Relaxed point defects in In2GeSe4 (C2/m)

Each is one defect in a periodic cell, named by the atoms that it adds and removes. Nearby atoms may have rearranged, and its site needn't be the most stable one. Unless it was free, the lattice is the bulk crystal's, which may come from another functional.

V in place of one In atom (Ge8In15Se32V, charge +2, atomic moments summing to 1.8 μB), relaxed in r2SCAN+rVV10:
56
Lattice="2.8281 7.9862 -6.1692 2.8281 -7.9862 -6.1692 -11.341 0 -6.1151" pbc="T T T"
V -2.68 -0.002 -16.69
Se -5.127 -0.007 -15.793
In -4.466 -1.979 -14.093
In -4.466 1.974 -14.103
Se -6.528 -2.003 -12.353
Ge -1.409 -1.978 -12.387
Se 0.539 0.003 -12.416
Ge -1.414 1.967 -12.402
Ge -8.494 0.003 -12.317
Se -6.519 2.008 -12.35
Se -3.42 4.003 -12.251
Se -6.444 -6.117 -12.232
Se -3.412 -3.998 -12.248
Se -3.404 -0.008 -12.241
Se -6.45 6.127 -12.234
In -5.445 -3.995 -10.458
In 1.618 -2.016 -10.52
In -5.498 0.001 -10.506
In 1.6 2.026 -10.536
In -5.445 4.003 -10.454
Se -0.99 -5.982 -9.591
Se -0.969 -2.004 -9.625
Se -8.078 0.005 -9.567
Se -0.984 1.994 -9.625
Se -0.996 5.984 -9.596
Se -8.055 -3.991 -9.544
Se -8.051 3.985 -9.546
Se -4.738 -6.102 -8.943
Se 2.385 -4.003 -8.893
Se -4.707 -1.975 -8.854
Se 2.369 0.012 -8.902
Se 2.372 4.005 -8.894
Se -4.738 6.122 -8.949
Se -4.708 1.983 -8.846
In -0.202 -3.987 -7.965
In -0.225 0.002 -8.001
In -0.213 3.983 -7.972
In -7.299 -1.971 -7.92
In -7.296 1.984 -7.915
Se -2.292 -3.979 -6.251
Se -2.247 0.001 -6.213
Se -2.29 3.978 -6.243
Se 0.836 -5.992 -6.104
Ge 2.783 -3.99 -6.104
Ge -4.323 -1.979 -6.115
Se 0.884 -2.023 -6.086
Ge -11.284 0.004 -6.117
Ge -4.295 1.983 -6.118
Se 0.886 2.024 -6.084
Ge 2.782 3.989 -6.104
Se 0.833 5.995 -6.106
Se -6.312 -0.001 -5.98
In -1.235 -2.003 -4.378
In -1.224 1.997 -4.369
Se -0.461 -0.003 -2.728
In -3.037 -0.001 -1.808

V in place of one In atom (Ge8In15Se32V, atomic moments summing to 1.8 μB), loosely relaxed in r2SCAN+rVV10:
56
Lattice="2.8281 7.9862 -6.1692 2.8281 -7.9862 -6.1692 -11.341 0 -6.1151" pbc="T T T"
V -2.651 0.004 -16.703
Se -5.139 -0.004 -15.789
In -4.449 -1.966 -14.075
In -4.451 1.962 -14.076
Se -6.539 -1.994 -12.365
Ge -1.402 -1.98 -12.361
Se 0.561 0 -12.417
Se -6.538 1.992 -12.363
Ge -1.402 1.982 -12.365
Se -6.489 -6.072 -12.264
Se -6.49 6.073 -12.267
Ge -8.524 -4 -12.224
Se -3.383 -3.964 -12.238
Se -3.384 0.005 -12.218
Ge -8.525 4.004 -12.223
Se -3.382 3.971 -12.24
In -5.459 -4.014 -10.489
In 1.607 -2.009 -10.539
In -5.511 0.001 -10.543
In 1.6 2.021 -10.549
In -5.456 4.019 -10.488
Se -0.977 -5.984 -9.575
Se -0.96 -1.996 -9.602
Se -0.966 1.988 -9.603
Se -0.982 5.979 -9.577
Se -8.055 -4.006 -9.534
Se -8.075 0 -9.549
Se -8.05 3.996 -9.534
Se -4.721 -6.088 -8.947
Se 2.375 -4.01 -8.913
Se -4.74 -1.986 -8.86
Se 2.382 0.011 -8.916
Se -4.743 1.992 -8.855
Se 2.367 4.019 -8.914
Se -4.72 6.095 -8.947
In -0.202 -0.001 -7.956
In -0.191 -3.99 -7.933
In -7.316 -1.994 -7.895
In -7.316 1.99 -7.891
In -0.198 3.984 -7.937
Se -2.318 -3.956 -6.259
Se -2.32 3.954 -6.26
Se -2.275 -0.001 -6.235
Ge 2.832 0.001 -6.192
Se 0.851 -5.957 -6.081
Ge -4.315 -2.003 -6.128
Se 0.888 -2.01 -6.096
Ge -11.305 0.002 -6.111
Ge -4.309 2.012 -6.132
Se 0.887 2.015 -6.098
Se 0.847 5.963 -6.081
Se -6.342 -0.001 -5.981
In -1.239 -1.991 -4.412
In -1.237 2 -4.411
Se -0.463 0.007 -2.76
In -3.009 -0.002 -1.781

V in place of one In atom (Ge8In15Se32V, charge -2, atomic moments summing to 1.9 μB), relaxed in r2SCAN+rVV10:
56
Lattice="2.8281 7.9862 -6.1692 2.8281 -7.9862 -6.1692 -11.341 0 -6.1151" pbc="T T T"
V -2.765 -0.001 -16.775
Se -5.226 -0.002 -15.717
In -4.449 -1.99 -14.108
In -4.448 1.986 -14.106
Ge -1.446 -1.985 -12.419
Se 0.559 0 -12.413
Ge -1.446 1.984 -12.421
Se -6.5 -6.047 -12.266
Se -3.356 -3.987 -12.257
Se -6.53 -1.987 -12.337
Ge -8.476 0.003 -12.272
Se -6.531 1.987 -12.334
Se -3.356 3.992 -12.256
Se -6.503 6.047 -12.271
Se -3.366 0.004 -12.217
Ge -8.502 -3.973 -12.149
Ge -8.5 3.979 -12.149
In 1.591 -2.019 -10.563
In 1.589 2.032 -10.567
In -5.456 -4.028 -10.474
In -5.502 0.001 -10.525
In -5.454 4.033 -10.473
Se -0.976 -6.002 -9.568
Se -0.971 -2.001 -9.602
Se -0.974 1.995 -9.603
Se -0.98 5.999 -9.57
Se -8.155 -3.975 -9.499
Se -8.124 -0.002 -9.545
Se -8.153 3.963 -9.499
Se -4.734 -6.129 -8.967
Se -4.732 6.134 -8.963
Se 2.369 -4.006 -8.917
Se -4.658 -1.98 -8.889
Se 2.36 0.01 -8.925
Se -4.661 1.987 -8.886
Se 2.366 4.019 -8.917
In -0.199 0.001 -7.966
In -0.178 -4 -7.926
In -7.277 -1.966 -7.893
In -7.277 1.96 -7.891
In -0.181 4.001 -7.929
Se -2.31 -3.97 -6.267
Se -2.311 3.967 -6.268
Ge -4.329 -1.982 -6.178
Se -2.265 -0.002 -6.242
Ge -4.329 1.983 -6.176
Se 0.871 -5.953 -6.071
Se 0.901 -2.007 -6.077
Ge -11.236 0.002 -6.066
Se 0.899 2.013 -6.08
Se 0.869 5.958 -6.07
Se -6.281 -0.001 -6.014
In -1.25 -1.992 -4.413
In -1.248 2.001 -4.412
Se -0.447 0.006 -2.755
In -2.985 -0.001 -1.758

V in place of one In atom (Ge8In15Se32V, charge -1, atomic moments summing to 2.6 μB), relaxed in r2SCAN+rVV10:
56
Lattice="2.8281 7.9862 -6.1692 2.8281 -7.9862 -6.1692 -11.341 0 -6.1151" pbc="T T T"
Ge -5.609 0.001 -18.396
V -2.765 -0.002 -16.776
Se -5.226 -0.003 -15.724
In -4.459 -1.989 -14.107
In -4.462 1.984 -14.107
Se -6.523 -2.001 -12.361
Ge -1.435 -1.992 -12.403
Se 0.552 0.001 -12.426
Se -6.524 2 -12.359
Ge -1.436 1.998 -12.409
Se -6.494 -6.035 -12.289
Ge -8.497 0.002 -12.308
Se -6.494 6.037 -12.293
Ge -8.518 -3.99 -12.216
Se -3.385 -3.99 -12.227
Se -3.371 0.004 -12.227
Ge -8.517 3.994 -12.213
Se -3.385 3.996 -12.225
In 1.586 -2.019 -10.563
In 1.582 2.031 -10.566
In -5.453 -4.019 -10.473
In -5.489 0.002 -10.538
In -5.45 4.026 -10.472
Se -0.986 -5.997 -9.568
Se -0.978 -2.003 -9.598
Se -8.074 -0.005 -9.564
Se -0.982 1.994 -9.599
Se -0.988 5.994 -9.57
Se -8.07 -3.965 -9.537
Se -8.066 3.954 -9.537
Se -4.765 -6.112 -8.942
Se 2.383 -4.002 -8.914
Se -4.7 -1.976 -8.873
Se 2.362 0.009 -8.924
Se -4.702 1.985 -8.869
Se 2.381 4.015 -8.912
Se -4.761 6.116 -8.939
In -0.205 0 -7.969
In -0.183 -3.991 -7.931
In -7.276 -1.96 -7.879
In -7.278 1.952 -7.877
In -0.185 3.988 -7.935
Se -2.297 -3.975 -6.258
Se -2.295 3.973 -6.258
Se -2.273 -0.001 -6.239
Se 0.868 -5.967 -6.066
Ge -4.314 -1.96 -6.127
Se 0.891 -2.004 -6.075
Ge -4.313 1.966 -6.127
Se 0.892 2.01 -6.077
Se 0.867 5.971 -6.067
Se -6.267 0.001 -5.989
In -1.244 -1.988 -4.399
In -1.243 1.997 -4.399
Se -0.443 0.006 -2.753
In -2.988 -0.001 -1.763

V in place of one In atom (Ge8In15Se32V, charge +1, atomic moments summing to 1.1 μB), relaxed in r2SCAN+rVV10:
56
Lattice="2.8281 7.9862 -6.1692 2.8281 -7.9862 -6.1692 -11.341 0 -6.1151" pbc="T T T"
V -2.683 0.007 -16.719
Se -5.135 -0.006 -15.782
In -4.452 -1.987 -14.087
In -4.458 1.977 -14.087
Se -6.529 -2.002 -12.361
Ge -1.412 -1.979 -12.367
Se 0.552 0.001 -12.412
Se -6.532 2.001 -12.358
Ge -1.414 1.979 -12.369
Se -6.468 -6.083 -12.257
Se -6.466 6.089 -12.256
Se -3.398 -3.978 -12.231
Se -3.4 0.005 -12.235
Se -3.4 3.983 -12.231
In -5.451 -4.003 -10.465
In 1.608 -2.014 -10.53
In -5.513 0.003 -10.526
In 1.603 2.025 -10.537
In -5.449 4.015 -10.461
Se -0.993 -5.99 -9.584
Se -0.975 -1.997 -9.615
Se -8.087 -0.004 -9.558
Se -0.981 1.991 -9.616
Se -0.997 5.987 -9.585
Se -8.06 -3.995 -9.539
Se -8.058 3.982 -9.54
Se -4.734 -6.121 -8.959
Se -4.733 6.128 -8.951
Se 2.387 -4.005 -8.904
Se -4.711 -1.969 -8.861
Se 2.379 0.009 -8.908
Se -4.712 1.98 -8.858
Se 2.382 4.014 -8.905
In -0.194 -3.994 -7.952
In -0.212 -0.001 -7.977
In -0.198 3.992 -7.957
In -7.296 -1.983 -7.906
In -7.294 1.974 -7.902
Se -2.303 -3.974 -6.257
Se -2.305 3.971 -6.258
Se -2.265 -0.001 -6.229
Ge 2.835 0.002 -6.196
Se 0.848 -5.975 -6.085
Ge 2.8 -3.994 -6.111
Ge -4.304 -1.99 -6.127
Se 0.881 -2.019 -6.086
Ge -11.294 0.005 -6.115
Ge -4.295 1.998 -6.132
Se 0.88 2.022 -6.089
Ge 2.798 3.998 -6.107
Se 0.842 5.978 -6.086
Se -6.318 0 -5.982
In -1.242 -1.996 -4.389
In -1.238 1.999 -4.386
Se -0.454 0.003 -2.747
In -3.019 -0.001 -1.795

V in place of one In atom (Ge8In15Se32V, atomic moments summing to 1.8 μB), relaxed in HSE06:
56
Lattice="2.8281 7.9862 -6.1692 2.8281 -7.9862 -6.1692 -11.341 0 -6.1151" pbc="T T T"
V -2.673 0.001 -16.736
Se -5.113 -0.006 -15.787
In -4.457 -1.969 -14.075
In -4.461 1.961 -14.075
Se -6.534 -1.993 -12.365
Ge -1.405 -1.979 -12.368
Se 0.558 0.001 -12.412
Se -6.535 1.993 -12.362
Ge -1.406 1.981 -12.375
Se -6.48 -6.08 -12.255
Se -6.482 6.08 -12.258
Ge -8.53 -4 -12.222
Se -3.39 -3.976 -12.237
Se -3.392 0.004 -12.23
Ge -8.531 4.005 -12.221
Se -3.391 3.98 -12.236
In -5.443 -4.012 -10.485
In 1.62 -2.01 -10.537
In -5.501 0.002 -10.542
In 1.613 2.026 -10.545
In -5.442 4.019 -10.483
Se -0.957 -5.985 -9.582
Se -0.936 -2.002 -9.609
Se -0.943 1.992 -9.611
Se -0.96 5.98 -9.584
Se -8.021 -4.002 -9.531
Se -8.054 -0.004 -9.545
Se -8.018 3.992 -9.533
Se -4.753 -6.115 -8.962
Se -4.75 6.121 -8.96
Se 2.352 -4.007 -8.907
Se -4.753 -1.981 -8.864
Se 2.35 0.012 -8.903
Se -4.754 1.992 -8.86
Se 2.345 4.02 -8.907
In -0.216 -0.001 -7.958
In -0.206 -3.996 -7.935
In -7.311 -1.98 -7.883
In -7.311 1.974 -7.882
In -0.211 3.991 -7.939
Se -2.318 -3.966 -6.255
Se -2.32 3.964 -6.256
Se -2.265 -0.001 -6.233
Ge 2.833 0.001 -6.193
Se 0.844 -5.959 -6.081
Ge -4.308 -2.003 -6.13
Se 0.891 -2.02 -6.092
Ge -11.31 0.002 -6.113
Ge -4.3 2.011 -6.133
Se 0.89 2.024 -6.095
Se 0.841 5.963 -6.083
Se -6.326 0 -5.965
In -1.232 -1.991 -4.412
In -1.229 2 -4.41
Se -0.496 0.006 -2.754
In -3.033 -0.001 -1.784

V in place of one In atom (Ge8In15Se32V, charge -1, atomic moments summing to 2.6 μB), relaxed in HSE06:
56
Lattice="2.8281 7.9862 -6.1692 2.8281 -7.9862 -6.1692 -11.341 0 -6.1151" pbc="T T T"
Ge -5.615 0.001 -18.39
V -2.763 0.002 -16.772
Se -5.237 -0.006 -15.736
In -4.475 -1.978 -14.114
In -4.477 1.97 -14.115
Se -6.518 -2 -12.361
Ge -1.437 -1.994 -12.411
Se 0.555 0 -12.418
Se -6.518 1.997 -12.359
Ge -1.437 2 -12.415
Se -6.491 -6.04 -12.293
Se -6.491 6.041 -12.295
Ge -8.518 -3.994 -12.219
Se -3.388 -3.994 -12.234
Se -3.378 0.003 -12.231
Ge -8.518 3.996 -12.218
Se -3.389 4 -12.233
In 1.593 -2.02 -10.568
In 1.59 2.033 -10.57
In -5.44 -4.018 -10.479
In -5.476 0.002 -10.54
In -5.438 4.024 -10.476
Se -0.95 -5.996 -9.573
Se -0.95 -2.007 -9.593
Se -8.036 -0.005 -9.558
Se -0.953 1.999 -9.593
Se -0.951 5.991 -9.574
Se -8.03 -3.967 -9.54
Se -8.028 3.957 -9.542
Se -4.785 -6.083 -8.924
Se 2.352 -3.997 -8.906
Se -4.729 -1.978 -8.869
Se 2.327 0.009 -8.916
Se -4.73 1.988 -8.866
Se 2.348 4.011 -8.907
Se -4.784 6.091 -8.924
In -0.221 -0.001 -7.971
In -0.197 -3.991 -7.928
In -7.283 -1.963 -7.875
In -7.284 1.956 -7.874
In -0.199 3.987 -7.931
Se -2.29 -3.981 -6.249
Se -2.265 -0.001 -6.23
Ge 2.842 0.002 -6.198
Se -2.29 3.979 -6.248
Se 0.863 -5.966 -6.071
Se 0.893 -2.006 -6.078
Ge -4.315 -1.95 -6.124
Ge -4.314 1.957 -6.124
Se 0.894 2.01 -6.079
Se 0.862 5.971 -6.071
Se -6.255 0.002 -6
In -1.226 -1.989 -4.399
In -1.225 2 -4.399
Se -0.48 0.007 -2.752
In -3.005 -0.001 -1.759

V in place of one In atom (Ge8In15Se32V, charge -2, atomic moments summing to 1.9 μB), relaxed in HSE06:
56
Lattice="2.8281 7.9862 -6.1692 2.8281 -7.9862 -6.1692 -11.341 0 -6.1151" pbc="T T T"
Ge -5.586 0.002 -18.392
V -2.763 0.001 -16.78
Se -5.238 -0.004 -15.721
In -4.458 -1.98 -14.114
In -4.458 1.973 -14.112
Ge -1.444 -1.989 -12.432
Se 0.56 0 -12.412
Ge -1.445 1.988 -12.432
Se -6.506 -6.047 -12.274
Se -3.362 -3.993 -12.268
Se -6.526 -1.993 -12.33
Ge -8.476 0.002 -12.273
Se -6.527 1.992 -12.329
Se -3.362 3.998 -12.267
Se -6.508 6.049 -12.275
Ge -8.507 -3.975 -12.153
Se -3.37 0.003 -12.235
Ge -8.504 3.982 -12.154
In 1.598 -2.022 -10.566
In 1.595 2.034 -10.569
In -5.449 -4.03 -10.478
In -5.489 0.001 -10.533
In -5.448 4.036 -10.477
Se -0.94 -5.999 -9.573
Se -0.94 -2.006 -9.596
Se -0.943 1.999 -9.596
Se -0.943 5.995 -9.574
Se -8.118 -3.974 -9.502
Se -8.089 -0.004 -9.54
Se -8.117 3.963 -9.503
Se -4.746 -6.107 -8.944
Se 2.343 -4.001 -8.911
Se -4.69 -1.981 -8.888
Se 2.323 0.009 -8.918
Se -4.692 1.99 -8.885
Se 2.339 4.014 -8.911
Se -4.745 6.114 -8.943
In -0.215 0 -7.968
In -0.19 -3.999 -7.924
In -7.287 -1.966 -7.883
In -7.287 1.959 -7.883
In -0.193 3.999 -7.926
Se -2.301 -3.976 -6.259
Se -2.302 3.974 -6.26
Ge -4.329 -1.974 -6.179
Se -2.254 -0.002 -6.233
Ge -4.33 1.975 -6.176
Se 0.861 -5.949 -6.074
Se 0.9 -2.008 -6.073
Se 0.899 2.013 -6.077
Se 0.861 5.955 -6.074
Se -6.262 0.001 -6.034
In -1.232 -1.994 -4.409
In -1.23 2.003 -4.409
Se -0.481 0.007 -2.75
In -3.002 -0.001 -1.756

V in place of one In atom (Ge8In15Se32V, charge +2, atomic moments summing to 1.8 μB), relaxed in HSE06:
56
Lattice="2.8281 7.9862 -6.1692 2.8281 -7.9862 -6.1692 -11.341 0 -6.1151" pbc="T T T"
V -2.678 0.01 -16.707
Se -5.1 -0.01 -15.807
In -4.472 -1.988 -14.102
In -4.479 1.967 -14.107
Se -6.516 -2.008 -12.355
Ge -1.412 -1.979 -12.4
Se 0.541 0.003 -12.413
Se -6.517 2.008 -12.352
Ge -1.42 1.962 -12.395
Se -3.422 -4.012 -12.261
Ge -8.493 0.003 -12.317
Se -3.428 4.021 -12.261
Se -6.446 -6.131 -12.237
Se -3.417 0.004 -12.248
Se -6.444 6.146 -12.233
In -5.438 -3.993 -10.462
In 1.622 -2.014 -10.508
In -5.49 0.004 -10.508
In 1.606 2.029 -10.529
In -5.434 4.009 -10.457
Se -0.957 -5.982 -9.602
Se -0.951 -2.005 -9.628
Se -8.057 -0.001 -9.576
Se -0.966 1.998 -9.628
Se -0.972 5.985 -9.604
Se -8.025 -3.99 -9.543
Se -8.019 3.976 -9.548
Se -4.762 -6.103 -8.948
Se 2.357 -3.998 -8.877
Se -4.729 -1.98 -8.854
Se 2.335 0.014 -8.889
Se 2.342 4.002 -8.881
Se -4.759 6.115 -8.94
Se -4.724 1.991 -8.85
In -0.218 -3.984 -7.966
In -0.239 0 -8.01
In -0.227 3.987 -7.974
In -7.306 -1.967 -7.921
In -7.294 1.958 -7.914
Se -2.275 -3.989 -6.236
Se -2.224 0.007 -6.206
Se -2.278 3.987 -6.233
Se 0.829 -5.997 -6.101
Ge 2.773 -3.985 -6.1
Ge -4.318 -1.977 -6.117
Se 0.881 -2.03 -6.08
Ge -11.287 0.007 -6.119
Ge -4.279 1.991 -6.127
Se 0.881 2.034 -6.082
Ge 2.768 3.977 -6.094
Se 0.816 6 -6.103
Se -6.287 0.005 -5.98
In -1.224 -2.007 -4.37
In -1.207 1.997 -4.353
Se -0.487 -0.007 -2.715
In -3.053 0 -1.809
